Relaxed structures: GaAs/Zn0.75Cd0.25S0.4375Se0.5625 on GaAs(110)

Each layer is strained to the substrate's lattice, and an alloy is one quasirandom cell.

Bulk Zn0.75Cd0.25S0.4375Se0.5625, strained in its (110) plane (4 Cd, 7 S, 9 Se and 12 Zn atoms), relaxed in r2SCAN+rVV10:
32
Lattice="7.9917 0 0 0 11.302 0 0 0 7.9607" pbc="T T T"
Se 1.872 4.084 1.021
S 6.146 4.299 1.032
Cd 4.001 5.58 1.019
S 1.98 9.886 1.015
Zn 0.059 11.269 1.021
Zn 0.01 5.676 1.09
S 6.021 10.039 1.128
Zn 3.95 11.207 1.082
S 0.009 7.13 2.95
Zn 1.914 8.516 2.923
Zn 6.087 8.537 2.932
S 0.112 1.285 2.975
S 3.877 1.313 2.961
Zn 1.975 2.668 2.992
Cd 6.004 2.695 2.966
Se 3.997 7.229 3.039
Zn 3.929 0.011 4.901
Se 1.968 4.179 4.939
Se 5.999 4.416 4.942
Zn 3.918 5.689 4.929
Zn 0.053 5.754 4.873
Se 6.012 10.043 4.855
Zn 0.045 0.073 4.971
Se 1.958 9.882 4.961
Se 3.889 7.115 6.888
S 0.1 1.26 6.989
Se 3.912 1.299 6.995
Zn 1.916 2.728 6.951
Cd 6.079 2.79 6.989
Se 0.111 7.01 6.992
Zn 1.97 8.578 7.032
Cd 6.027 8.592 7.018

A superlattice of the two layers (32 As, 8 Cd, 32 Ga, 14 S, 18 Se and 24 Zn atoms), relaxed in r2SCAN:
128
Lattice="7.9917 0 0 0 11.302 0 0 0 31.9048" pbc="T T T"
Ga 0.037 0.066 1.04
As 1.984 4.23 1.001
As 1.991 9.926 0.997
Ga 3.961 0.036 1.08
As 5.994 4.352 1.109
Ga 0.032 5.667 1.097
Ga 3.951 5.653 1.109
As 6.001 10.039 1.072
As 0.006 1.524 3.009
As 3.988 1.526 3.022
As 0.008 7.182 3.015
As 3.987 7.183 3.013
Ga 1.995 8.599 3.037
Ga 5.997 8.597 3.03
Ga 1.994 2.934 3.053
Ga 5.995 2.932 3.067
Ga 4.001 0.1 5.018
Ga 7.988 0.095 5.005
As 2.001 4.353 5.037
Ga 4.001 5.764 5.014
Ga 7.989 5.758 5.019
As 1.999 9.998 5.037
As 5.993 9.982 5.044
As 5.993 4.341 5.058
As 0.001 1.512 7.007
As 3.999 1.512 7.022
Ga 2 2.925 7.025
Ga 5.996 2.926 7.046
As 0.001 7.171 7.023
As 3.998 7.174 7.011
Ga 1.999 8.583 7.032
Ga 5.996 8.583 7.045
Ga 0.004 0.106 9.012
Ga 3.997 0.103 9.027
As 2.001 4.34 9.022
As 5.996 4.347 9.03
Ga 0.005 5.754 9.02
Ga 3.996 5.752 8.994
As 1.999 9.991 9.035
As 5.998 9.994 9.04
As 0.005 1.534 11
As 3.998 1.524 11.023
Ga 2.004 2.943 11.03
Ga 5.995 2.939 11.025
As 0.006 7.156 11.028
As 3.997 7.157 10.986
Ga 2.003 8.573 11.035
Ga 5.996 8.567 11.031
Ga 0.003 0.116 12.984
Ga 4.006 0.126 13.032
As 2.004 4.34 13.048
As 5.997 4.343 13.031
Ga 0.004 5.764 13.046
Ga 4 5.773 12.995
As 2 10.017 13.017
As 6.005 10.013 13.006
Ga 1.991 2.79 14.949
As 4.006 7.228 14.936
As 0.003 1.398 15.043
Ga 6.031 2.832 14.951
Ga 1.982 8.557 14.973
Ga 6.024 8.573 14.969
As 4.019 1.44 15.086
As 0.003 7.142 15.065
S 6.133 4.164 16.875
Cd 4.042 5.594 16.908
Se 1.889 4.095 17.04
Zn 7.959 5.664 16.983
S 1.991 9.828 16.98
S 6.007 9.856 16.972
Zn 0.022 11.202 16.968
Zn 3.98 11.19 16.972
S 3.877 1.205 18.929
Cd 5.997 2.594 18.864
S 7.989 7.023 18.924
Zn 1.913 8.405 18.876
Zn 6.077 8.422 18.856
S 0.104 1.183 18.953
Zn 1.975 2.561 18.95
Se 3.993 7.119 19.032
Zn 0.044 5.644 20.833
Se 6.012 9.948 20.766
Se 1.96 4.071 20.9
Se 5.993 4.304 20.85
Zn 3.912 5.578 20.912
Se 1.953 9.775 20.916
Zn 3.924 11.208 20.862
Zn 0.045 11.279 20.942
Se 3.908 1.197 22.948
Zn 1.915 2.627 22.913
Cd 6.071 2.693 22.91
Se 0.104 6.905 22.941
Se 3.89 6.999 22.874
Cd 6.022 8.491 22.933
S 0.096 1.161 22.956
Zn 1.97 8.462 22.984
Se 1.874 3.984 24.94
S 6.142 4.187 24.928
S 1.983 9.781 24.918
Zn 0.059 11.162 24.938
Cd 4.005 5.484 24.986
Zn 0.004 5.569 24.992
S 6.02 9.929 25.017
Zn 3.955 11.104 24.985
S 0.004 7.031 26.845
Zn 1.913 8.411 26.819
Zn 6.089 8.446 26.837
S 0.118 1.167 26.9
S 3.875 1.2 26.868
Zn 1.975 2.558 26.905
Cd 6.009 2.573 26.859
Se 3.999 7.133 27.014
Zn 0.045 5.632 28.746
Se 1.962 4.087 28.828
Se 6.001 4.301 28.822
Se 6.017 9.943 28.764
Zn 3.922 11.191 28.8
Zn 3.922 5.558 28.883
Se 1.959 9.757 28.872
Zn 0.058 11.273 28.913
Se 3.892 1.289 30.84
S 0.109 1.279 30.887
Zn 1.928 2.792 30.949
Se 0.097 6.918 30.856
Se 3.884 6.925 30.914
Cd 5.99 8.491 30.938
Cd 6.055 2.802 30.976
Zn 1.985 8.476 30.968
